Relaxed surfaces of Ba6Ru3O14 (P3)

Miller indices refer to the conventional cell with roughly a = 9.6 Å, c = 5.4 Å. A slab's termination, or an adsorbate's site, needn't be the most stable one. Unless it was free, the lattice is the bulk crystal's, which may come from another functional.

A (20-21) slab (48 Ba, 112 O and 24 Ru atoms), relaxed in r2SCAN with the first 80 atoms held:
184
Lattice="14.0858 0 0 -6.3883 18.031 0 0 0 30.8745" pbc="T T F"
Ba -1.162 7.399 12.488
Ba -4.356 16.414 12.488
O 3.347 2.918 12.738
O 0.153 11.933 12.738
O 11.187 5.279 13.001
O 7.992 14.294 13.001
O 3.956 0.114 13.221
O 0.762 9.13 13.221
O 6.716 3.73 13.347
O 3.522 12.746 13.347
O 0.175 5.078 13.71
O -3.019 14.093 13.71
O 7.291 0.918 13.872
O 4.097 9.934 13.872
O 2.73 6.556 14.044
O 6.357 7.009 13.969
O -0.464 15.571 14.044
O 3.163 16.025 13.969
O 9.127 2.915 14.304
Ba 8.8 5.451 14.34
O 5.933 11.93 14.304
Ba 5.606 14.466 14.34
O 9.243 8.394 14.402
O 6.048 17.409 14.402
Ba 2.667 1.63 14.845
Ba 4.822 4.796 14.811
Ba -0.527 10.645 14.845
Ba 1.628 13.811 14.811
Ru 7.24 2.614 14.913
Ru 1.424 5.59 14.872
Ru 4.046 11.63 14.913
Ru -1.77 14.606 14.872
Ba 12.112 3.647 15.091
O -1.986 8.092 15.081
Ba 8.917 12.663 15.091
O -5.18 17.108 15.081
Ba 9.825 0.598 15.171
Ba 6.631 9.613 15.171
O -0.111 1.621 15.538
O 5.371 2.341 15.539
Ru 10.543 8.86 15.523
O -3.305 10.636 15.538
O 2.177 11.356 15.539
Ru 7.349 17.875 15.523
O 2.186 4.165 15.711
Ba 2.69 8.787 15.739
O -1.008 13.181 15.711
Ba -0.504 17.803 15.739
O 7.199 4.306 15.989
O 4.005 13.322 15.989
O 0.953 6.667 16.252
O -2.241 15.683 16.252
O 7.808 1.503 16.472
O 4.614 10.518 16.472
O 10.568 5.119 16.599
O 7.374 14.134 16.599
O 4.027 6.466 16.961
O 0.833 15.482 16.961
O 11.144 2.306 17.123
O 7.95 11.322 17.123
O 10.209 8.398 17.22
O 7.015 17.413 17.22
O 6.583 7.944 17.295
O 3.388 16.96 17.295
O -1.107 4.303 17.555
Ba -1.434 6.839 17.592
O -4.301 13.319 17.555
Ba -4.628 15.855 17.592
O 2.203 0.767 17.653
O -0.991 9.782 17.653
Ba 6.519 3.018 18.096
Ba 8.674 6.184 18.062
Ru 5.277 6.979 18.123
Ba 3.325 12.034 18.096
Ba 5.48 15.2 18.062
Ru 2.083 15.994 18.123
Ru 11.092 4.002 18.164
Ru 7.898 13.018 18.164
Ba 1.878 5.036 18.342
Ba -1.316 14.051 18.342
O 1.283 4.951 8.596
O 4.211 5.044 8.615
O -1.911 13.966 8.596
O 1.017 14.06 8.615
Ba 4.224 0.699 8.725
Ba 1.03 9.715 8.725
O 2.643 7.615 8.905
O -0.551 16.63 8.905
Ru 2.704 5.835 9.043
Ru -0.49 14.85 9.043
O 2.884 2.281 10.128
O -0.31 11.296 10.128
O 10.099 3.638 10.73
O 0.189 8.584 10.668
O 6.905 12.653 10.73
O -3.005 17.6 10.668
O -1.286 5.177 10.753
O -4.48 14.192 10.753
O 2.69 5.61 10.867
O -0.504 14.625 10.867
O 5.302 1.51 10.97
O 2.108 10.526 10.97
Ba 4.91 4.083 11.097
Ba 1.716 13.099 11.097
Ba 1.001 3.611 11.32
O 5.322 7.023 11.261
Ba -2.193 12.626 11.32
O 2.128 16.039 11.261
Ru 11.527 4.22 11.55
Ru 8.333 13.236 11.55
Ru 3.363 1.243 11.69
Ru 0.169 10.258 11.69
Ba 8.193 2.161 11.89
O 8.356 6.989 11.858
Ba 2.746 8.124 11.867
Ba 4.999 11.177 11.89
O 5.162 16.004 11.858
Ba -0.449 17.139 11.867
Ba 12.822 0.352 11.974
Ba 9.627 9.367 11.974
O 1.432 0.959 12.193
O -1.762 9.975 12.193
O 10.167 0.307 12.306
O 12.508 2.815 12.266
Ru 6.685 7.499 12.262
O 6.973 9.322 12.306
O 9.313 11.83 12.266
Ru 3.491 16.514 12.262
O 5.092 0.596 18.375
Ba -0.401 1.943 18.444
O 1.898 9.611 18.375
Ba -3.595 10.959 18.444
Ru 3.44 1.296 18.822
Ru 0.246 10.312 18.822
Ba 9.769 1.136 18.907
O 3.861 3.081 18.94
O 9.21 3.716 18.874
O 6.118 5.597 18.86
Ba 6.575 10.152 18.907
O 0.667 12.097 18.94
O 6.016 12.732 18.874
O 2.924 14.613 18.86
O 11.028 5.7 19.219
O 7.834 14.715 19.219
O 4.642 8.22 19.254
O 1.447 17.235 19.254
O 11.643 2.909 19.746
O 8.449 11.925 19.746
O 0.28 6.608 19.756
O -2.914 15.624 19.756
O 8.193 8.202 19.903
O 4.999 17.218 19.903
O 0.876 3.615 20.277
O -2.318 12.631 20.277
O 3.314 0.897 20.616
O 0.12 9.912 20.616
Ba 2.305 8.161 20.653
Ba -0.889 17.176 20.653
O 13.798 0.424 20.809
O 2.639 5.696 20.777
O 10.604 9.44 20.809
O -0.555 14.712 20.777
Ba 10.452 4.568 21.267
Ba 7.258 13.584 21.267
Ru 0.752 5.426 21.396
Ba -1.48 7.67 21.363
Ru 9.114 8.521 21.395
Ru -2.443 14.442 21.396
Ba -4.674 16.685 21.363
Ru 5.92 17.536 21.395
Ba 3.254 3.468 21.555
Ba 0.06 12.483 21.555
O -1.18 5.133 21.794
O -4.375 14.149 21.794
O 9.904 7.058 22.064
O 6.71 16.073 22.064
Ba -0.617 2.714 22.154
Ba -3.812 11.73 22.154
O 0.77 7.034 22.366
O -2.424 16.049 22.366
O 11.563 0.68 22.47
O 8.369 9.696 22.47
O 1.295 4.253 22.813
O -1.899 13.268 22.813
